Relaxed point defects in CaNbO3 (Pnma)

Each is one defect in a periodic cell, named by the atoms that it adds and removes. Nearby atoms may have rearranged, and its site needn't be the most stable one. Unless it was free, the lattice is the bulk crystal's, which may come from another functional.

One interstitial Co atom (Ca16CoNb16O48), relaxed in PBEsol with the lattice free:
81
Lattice="0.082 0.0314 10.9735 5.5639 7.863 -5.4222 -5.5719 7.9005 5.467" pbc="T T T"
O 4.401 8.254 -3.829
Nb 2.668 3.938 -2.579
O 2.643 9.861 -2.263
O 4.008 7.643 -1.138
Nb 0.177 3.946 -0.119
Co 2.8 3.94 0.039
Nb -0.021 7.893 0.039
Ca 2.63 6.381 0.145
Ca 3.059 9.949 0.094
Nb -0.038 11.824 0.07
O 0.23 5.9 0.415
O 0.075 13.79 0.493
O 1.663 8.29 1.161
O 1.595 11.497 1.237
O 1.549 3.387 1.254
O -1.115 3.612 1.585
O -1.106 8.199 1.685
O 4.421 8.24 1.663
O -1.192 11.51 1.704
O 2.969 5.946 2.441
Ca 0.292 2.03 2.692
Ca -0.228 5.849 2.772
Nb 2.816 7.915 2.848
Ca 0.26 9.932 2.769
Nb 2.806 11.824 2.851
Ca -0.263 13.751 2.853
O -2.941 9.836 3.101
O 2.682 9.876 3.288
O 1.221 4.273 3.84
O 1.136 7.583 3.858
O 1.144 12.169 3.957
O -1.565 4.284 4.305
O -1.523 12.402 4.291
O -1.632 7.491 4.381
O 3.985 7.589 4.446
O -0.045 1.992 5.052
O -0.2 9.882 5.126
Ca -3.028 5.832 5.449
Ca -2.599 9.4 5.394
Nb 0.068 3.959 5.473
Ca 2.59 5.836 5.498
Nb 0.051 7.888 5.503
Nb 5.634 7.887 5.561
Ca 3.186 9.978 5.604
Nb -0.15 11.835 5.662
O 0.181 5.918 5.927
O 0.105 13.825 6.038
O 1.722 3.632 6.57
O 1.683 8.247 6.619
O 1.722 11.522 6.623
O -3.978 8.141 6.68
O -1.218 3.595 7.012
O -1.109 8.182 7.137
O -0.678 11.632 7.613
O -2.614 5.921 7.807
O 2.922 5.945 7.849
Ca 0.287 2.022 8.125
Nb -2.638 11.843 8.123
Nb 2.866 7.925 8.243
Ca -0.244 6.041 8.263
Nb -2.754 7.89 8.272
Ca 0.356 9.772 8.254
Ca -0.175 13.79 8.391
O -2.81 9.869 8.668
O 0.789 4.181 8.903
O -4.371 7.529 9.37
O 1.221 7.631 9.378
O 1.331 12.22 9.505
O -1.611 4.291 9.895
O -1.571 7.567 9.897
O -1.609 12.183 9.945
O 0.006 1.988 10.478
O -0.069 9.896 10.59
Ca -3.075 5.835 10.912
Nb -5.521 7.927 10.955
Ca -2.478 9.978 11.02
O -3.872 8.223 12.068
O -2.569 5.937 13.227
Nb -2.694 3.989 13.665
Nb -2.704 7.898 13.667
O -4.308 7.573 14.853
